Relaxed point defects in SrLaNi8B2 (P6/mmm)

Each is one defect in a periodic cell, named by the atoms that it adds and removes. Nearby atoms may have rearranged, and its site needn't be the most stable one. Unless it was free, the lattice is the bulk crystal's, which may come from another functional.

One interstitial C atom (B8CLa4Ni32Sr4), relaxed in r2SCAN with the lattice free:
49
Lattice="5.1504 -0.0198 6.8213 0 0 -13.6425 10.2665 8.8376 6.8213" pbc="T T T"
Ni 2.781 1.349 -10.22
Ni 3.89 2.189 -8.162
Sr 5.151 -0.016 -6.792
B 2.552 1.467 -6.843
B 5.138 2.94 -6.776
Sr 7.69 4.403 -6.792
Ni 3.8 2.218 -5.457
Ni 2.568 -0.006 -5.439
Ni 8.978 6.622 -5.421
Ni 6.42 2.194 -5.309
Ni 2.597 1.547 -3.399
C 6.42 2.194 -3.399
Ni 4.909 3.058 -3.399
La 7.774 4.551 -3.399
Ni 10.287 5.851 -3.399
La 10.182 8.693 -3.399
Ni 6.42 2.194 -1.488
Ni 2.568 -0.006 -1.359
Ni 10.272 4.394 -1.359
Ni 8.978 6.622 -1.377
Ni 11.553 6.615 -1.374
Ni 12.868 8.798 -1.353
Ni 3.8 2.218 -1.341
Sr 5.151 -0.016 -0.005
B 2.551 1.467 0.045
B 5.138 2.94 -0.022
Sr 7.689 4.403 -0.005
B 10.265 5.888 0.004
B 12.842 7.337 0.02
Ni 3.89 2.19 1.364
Ni 6.42 2.194 1.361
Ni 10.239 4.427 1.376
Ni 8.978 6.622 1.393
Ni 11.553 6.61 1.397
Ni 5.093 2.861 3.422
La 7.539 4.491 3.422
Ni 10.215 5.811 3.422
Ni 12.82 7.374 3.422
La 10.418 8.754 3.422
Ni 11.553 6.61 5.447
Ni 6.42 2.194 5.483
Ni 10.239 4.427 5.469
Ni 8.978 6.622 5.452
B 10.265 5.888 6.841
B 12.842 7.337 6.825
Ni 10.272 4.394 8.204
Ni 11.553 6.615 8.219
Ni 12.868 8.798 8.197
Ni 12.892 7.415 10.244

One interstitial N atom (B12La6NNi48Sr6), relaxed in r2SCAN with the lattice free:
73
Lattice="-0.0345 -8.8454 0 7.6775 -4.3928 0 0 0 13.6588" pbc="T T T"
B 5.1 -11.78 0.001
B -0.013 -5.907 0.001
Ni 1.313 -6.626 1.332
Ni 0.027 -4.398 1.332
Ni 5.095 -4.443 1.332
Ni 3.809 -2.215 1.332
Ni 2.544 -8.843 1.367
Ni 3.838 -6.633 1.373
Ni 6.4 -6.617 1.367
Ni 1.284 -2.208 1.373
Ni 6.382 -11.04 1.464
N 6.382 -11.04 3.397
Ni 2.597 -10.343 3.397
La 5.054 -8.738 3.397
Ni 2.49 -7.343 3.397
Ni 0.226 -5.769 3.397
Ni 5.127 -5.821 3.397
La 2.561 -4.421 3.397
Ni 4.896 -3.072 3.397
Ni -0.005 -3.02 3.397
La 0.068 -0.103 3.397
Ni 6.382 -11.04 5.331
Ni 2.544 -8.843 5.427
Ni 3.838 -6.633 5.421
Ni 6.4 -6.617 5.427
Ni 1.284 -2.208 5.421
Ni 1.313 -6.626 5.463
Ni 0.027 -4.398 5.463
Ni 5.095 -4.443 5.463
Ni 3.809 -2.215 5.463
B 5.1 -11.78 6.794
Sr -0.024 -8.848 6.806
Sr 5.112 -8.838 6.806
B 2.568 -7.376 6.832
B -0.013 -5.907 6.794
B 5.117 -5.904 6.832
Sr 2.561 -4.421 6.843
B 0.005 -2.937 6.832
B 2.554 -1.466 6.832
Ni 3.824 -11.046 8.192
Ni 6.382 -11.04 8.174
Ni 2.544 -8.843 8.218
Ni 1.263 -6.641 8.192
Ni 3.84 -6.636 8.225
Ni 6.4 -6.617 8.218
Ni -0.011 -4.434 8.192
Ni 5.133 -4.407 8.192
Ni 1.282 -2.206 8.225
Ni 5.099 -11.781 10.227
Ni 2.571 -10.326 10.227
La 5.107 -8.831 10.227
Ni 2.516 -7.36 10.227
Ni -0.012 -5.906 10.227
Ni 5.129 -5.852 10.227
La 2.561 -4.421 10.227
Ni -0.008 -2.989 10.227
La 0.015 -0.01 10.227
Ni 2.544 -8.843 12.235
Ni 3.84 -6.636 12.229
Ni 6.4 -6.617 12.235
Ni 1.282 -2.206 12.229
Ni 3.824 -11.046 12.261
Ni 6.382 -11.04 12.28
Ni 1.263 -6.641 12.261
Ni -0.011 -4.434 12.261
Ni 5.133 -4.407 12.261
Sr -0.024 -8.848 13.648
Sr 5.112 -8.838 13.648
B 2.568 -7.376 13.621
B 5.117 -5.904 13.621
Sr 2.561 -4.421 13.611
B 0.005 -2.937 13.621
B 2.554 -1.466 13.621

One interstitial H atom (B12HLa6Ni48Sr6), relaxed in r2SCAN with the lattice free:
73
Lattice="-0.0115 -8.8183 0 7.6426 -4.3992 0 0 0 13.706" pbc="T T T"
Ni 6.363 -11.019 1.37
Ni 2.541 -8.82 1.394
Ni 1.285 -6.612 1.373
Ni 3.821 -6.617 1.396
Ni 6.369 -6.61 1.394
Ni 0.01 -4.402 1.373
Ni 5.085 -4.418 1.373
Ni 1.273 -2.204 1.396
Ni 3.809 -2.209 1.373
H 6.363 -11.019 3.03
Ni 2.575 -10.304 3.423
La 5.072 -8.783 3.429
Ni 7.638 -7.381 3.423
Ni 2.508 -7.335 3.423
Ni 0.093 -5.827 3.438
Ni 5.099 -5.839 3.423
La 2.547 -4.41 3.418
Ni 5.001 -2.994 3.438
La 0.023 -0.038 3.429
Ni 6.363 -11.019 5.453
Ni 2.541 -8.82 5.453
Ni 1.276 -6.616 5.469
Ni 3.82 -6.615 5.451
Ni 6.369 -6.61 5.453
Ni 0.002 -4.408 5.469
Ni 5.093 -4.412 5.469
Ni 1.274 -2.205 5.451
Ni 3.818 -2.205 5.469
B 5.091 -11.754 6.854
Sr 5.093 -8.819 6.852
B 2.549 -7.352 6.854
B -0.008 -5.886 6.854
B 5.094 -5.882 6.854
Sr 2.547 -4.41 6.852
B 0 -2.938 6.854
B 2.546 -1.469 6.854
Sr 0.002 -0.002 6.852
Ni 2.541 -8.82 8.25
Ni 1.27 -6.617 8.246
Ni 3.82 -6.615 8.249
Ni 6.369 -6.61 8.25
Ni -0.003 -4.413 8.246
Ni 5.097 -4.407 8.246
Ni 1.274 -2.206 8.249
Ni 3.825 -2.203 8.246
Ni 6.363 -11.019 8.255
La 5.092 -8.819 10.275
Ni 2.543 -7.348 10.274
Ni -0.003 -5.883 10.279
Ni 5.094 -5.876 10.274
La 2.547 -4.41 10.272
Ni 0.001 -2.945 10.274
Ni 5.098 -2.938 10.279
Ni 2.552 -1.472 10.274
La 0.002 -0.002 10.275
Ni 6.363 -11.019 12.322
Ni 2.541 -8.82 12.3
Ni 1.275 -6.617 12.304
Ni 3.821 -6.617 12.298
Ni 6.369 -6.61 12.3
Ni 0 -4.409 12.304
Ni 5.095 -4.412 12.304
Ni 1.273 -2.203 12.298
Ni 3.819 -2.203 12.304
Sr 5.09 -8.815 13.7
B 2.551 -7.353 13.697
B 0.006 -5.877 13.692
B 5.094 -5.885 13.697
Sr 2.547 -4.41 13.69
B 0.001 -2.936 13.697
B 5.088 -2.943 13.692
B 2.543 -1.468 13.697
Sr 0.004 -0.006 13.7

One interstitial Zn atom (B12La6Ni48Sr6Zn), relaxed in r2SCAN with the lattice free:
73
Lattice="7.7502 4.4267 0 0 8.8534 0 0 0 13.6951" pbc="T T T"
B 0.002 2.916 0.012
Sr 2.576 4.379 0.046
B 5.166 5.86 0.001
Sr 5.177 8.806 0.046
B 2.587 10.287 0.001
Ni 1.312 6.605 1.334
Ni 6.441 11.032 1.335
Ni 1.289 2.139 1.383
Ni 0.002 4.413 1.385
Ni 5.202 4.371 1.37
Ni 3.881 6.57 1.395
Ni 6.464 6.566 1.383
Ni 2.551 8.798 1.37
Ni 3.872 10.996 1.395
Ni 2.387 1.366 3.451
Zn 0.002 2.986 3.451
La 3.002 4.159 3.451
Ni 1.078 5.508 3.451
Ni 5.367 5.793 3.451
Ni 2.522 7.356 3.451
La 0.002 8.633 3.451
La 4.751 8.586 3.451
Ni 6.675 9.935 3.451
Ni 5.231 11.783 3.451
Ni 1.289 2.139 5.52
Ni 0.002 4.413 5.517
Ni 5.202 4.371 5.532
Ni 3.881 6.57 5.507
Ni 6.464 6.566 5.52
Ni 2.551 8.798 5.532
Ni 3.872 10.996 5.507
Ni 1.312 6.605 5.568
Ni 6.441 11.032 5.568
B 0.002 2.916 6.89
Sr 2.576 4.379 6.857
B 0.002 5.878 6.919
B 5.166 5.86 6.901
B 2.605 7.332 6.916
Sr 0.002 8.815 6.918
Sr 5.177 8.806 6.857
B 2.587 10.287 6.901
B 5.148 11.759 6.916
Ni 1.291 2.181 8.272
Ni 0.002 4.384 8.274
Ni 5.154 4.388 8.281
Ni 1.304 6.597 8.287
Ni 3.882 6.595 8.287
Ni 6.462 6.608 8.272
Ni 2.599 8.815 8.281
Ni 3.871 11.022 8.287
Ni 6.45 11.023 8.287
Ni 0.002 2.912 10.299
La 2.576 4.39 10.299
Ni 0.002 5.873 10.299
Ni 5.172 5.853 10.299
Ni 2.588 7.358 10.299
La 0.002 8.819 10.299
La 5.177 8.816 10.299
Ni 2.581 10.279 10.299
Ni 5.165 11.784 10.299
Ni 1.291 2.181 12.326
Ni 0.002 4.384 12.323
Ni 5.154 4.388 12.316
Ni 1.304 6.597 12.31
Ni 3.882 6.595 12.311
Ni 6.462 6.608 12.326
Ni 2.599 8.815 12.316
Ni 3.871 11.022 12.311
Ni 6.45 11.023 12.31
B 0.002 5.878 13.679
B 2.605 7.332 13.681
Sr 0.002 8.815 13.679
B 5.148 11.759 13.681

One interstitial O atom (B12La6Ni48OSr6), relaxed in r2SCAN with the lattice free:
73
Lattice="-7.6353 -4.4459 0 7.6353 -4.4459 0 0 0 13.6926" pbc="T T T"
Ni -1.287 -6.707 1.331
Ni 1.291 -6.707 1.331
Ni -1.287 -2.194 1.331
Ni 1.291 -2.194 1.331
Ni -5.07 -4.451 1.386
Ni 0.002 -4.451 1.398
Ni 5.073 -4.451 1.386
Ni -3.816 -2.228 1.374
Ni 3.819 -2.228 1.374
Ni -2.522 -7.371 3.41
Ni 2.525 -7.371 3.41
Ni 0.002 -6.324 3.41
La -2.55 -4.451 3.41
O 0.002 -4.451 3.41
La 2.553 -4.451 3.41
Ni 0.002 -2.577 3.41
Ni -2.522 -1.53 3.41
Ni 2.525 -1.53 3.41
La 0.002 -0.005 3.41
Ni -5.07 -4.451 5.434
Ni 0.002 -4.451 5.421
Ni 5.073 -4.451 5.434
Ni -3.816 -2.228 5.445
Ni 3.819 -2.228 5.445
Ni -1.287 -6.707 5.489
Ni 1.291 -6.707 5.489
Ni -1.287 -2.194 5.489
Ni 1.291 -2.194 5.489
B 0.002 -5.938 6.83
Sr -2.547 -4.451 6.843
Sr 2.551 -4.451 6.843
B 0.002 -2.963 6.83
Sr 0.002 -0.005 6.85
B -5.073 -5.919 6.854
B 5.076 -5.919 6.854
B -5.073 -2.982 6.854
B 5.076 -2.982 6.854
Ni -1.272 -6.671 8.223
Ni 1.275 -6.671 8.223
Ni -5.084 -4.451 8.248
Ni 0.002 -4.451 8.207
Ni 5.087 -4.451 8.248
Ni -3.816 -2.228 8.244
Ni -1.272 -2.23 8.223
Ni 1.275 -2.23 8.223
Ni 3.819 -2.228 8.244
Ni -2.527 -7.395 10.256
Ni 2.53 -7.395 10.256
Ni 0.002 -5.934 10.256
La -2.544 -4.451 10.256
La 2.547 -4.451 10.256
Ni 0.002 -2.967 10.256
Ni -2.527 -1.507 10.256
Ni 2.53 -1.507 10.256
La 0.002 -0.005 10.256
Ni -1.272 -6.671 12.289
Ni 1.275 -6.671 12.289
Ni -5.084 -4.451 12.264
Ni 0.002 -4.451 12.305
Ni 5.087 -4.451 12.264
Ni -3.816 -2.228 12.268
Ni -1.272 -2.23 12.289
Ni 1.275 -2.23 12.289
Ni 3.819 -2.228 12.268
B -5.073 -5.919 13.658
B 0.002 -5.938 13.682
B 5.076 -5.919 13.658
Sr -2.547 -4.451 13.669
Sr 2.551 -4.451 13.669
B -5.073 -2.982 13.658
B 0.002 -2.963 13.682
B 5.076 -2.982 13.658
Sr 0.002 -0.005 13.662

One interstitial F atom (B12FLa6Ni48Sr6), relaxed in r2SCAN with the lattice free:
73
Lattice="7.6582 4.4182 -0.0103 -0.0029 8.8412 0.0107 -0.0275 0.0151 13.7569" pbc="T T T"
Ni 1.283 2.208 1.347
Ni 6.399 6.606 1.341
Ni 0.03 4.42 1.351
Ni 5.107 4.417 1.355
Ni 1.28 6.633 1.365
Ni 3.83 6.624 1.358
Ni 2.559 8.84 1.383
Ni 3.833 11.046 1.382
Ni 6.388 11.054 1.358
La 5.259 8.753 3.116
Ni 2.456 1.531 3.385
Ni 0.06 2.914 3.405
Ni 5.111 2.996 3.393
La 2.55 4.435 3.44
Ni 0.012 5.929 3.412
Ni 5.083 5.867 3.402
Ni 2.511 7.339 3.403
La 7.643 13.257 3.44
F 4.49 9.194 5.099
Ni 1.228 2.24 5.473
Ni 3.757 2.346 5.478
Ni 5.081 4.459 5.458
Ni 1.23 6.635 5.469
Ni 3.771 6.615 5.481
Ni 6.351 6.644 5.465
Ni 2.397 8.838 5.489
Ni 7.631 8.86 5.465
Ni 6.366 11.109 5.481
B 2.489 1.512 6.867
B 5.074 2.986 6.862
Sr 2.514 4.449 6.863
Sr 7.616 4.439 6.853
B 5.073 5.915 6.862
B 2.501 7.377 6.872
B 7.623 7.387 6.86
B 7.623 10.331 6.862
Sr 5.125 8.83 7.125
Ni 3.786 2.245 8.248
Ni 1.237 2.234 8.272
Ni 0.012 4.44 8.287
Ni 5.071 4.443 8.267
Ni 3.782 6.626 8.266
Ni 6.372 6.611 8.277
Ni 1.238 6.651 8.277
Ni 2.499 8.863 8.258
Ni 6.362 11.094 8.266
Ni 2.53 1.488 10.288
Ni 5.077 2.956 10.287
La 2.524 4.437 10.296
La 7.632 4.436 10.285
Ni 5.071 5.92 10.297
Ni 2.529 7.389 10.297
Ni 7.622 7.387 10.297
La 5.068 8.862 10.349
Ni 7.618 10.33 10.297
Ni 1.255 2.223 12.329
Ni 3.802 2.227 12.319
Ni -0.023 4.44 12.333
Ni 5.077 4.433 12.322
Ni 3.797 6.645 12.329
Ni 6.355 6.64 12.323
Ni 1.25 6.65 12.332
Ni 2.523 8.858 12.329
Ni 6.353 11.071 12.329
B -0.021 2.961 13.717
B 5.076 2.959 13.719
Sr 2.533 4.434 13.734
B -0.023 5.914 13.726
B 5.078 5.904 13.716
B 2.526 7.388 13.729
Sr -0.023 8.854 13.744
Sr 5.077 8.857 13.677
B 2.532 10.326 13.733
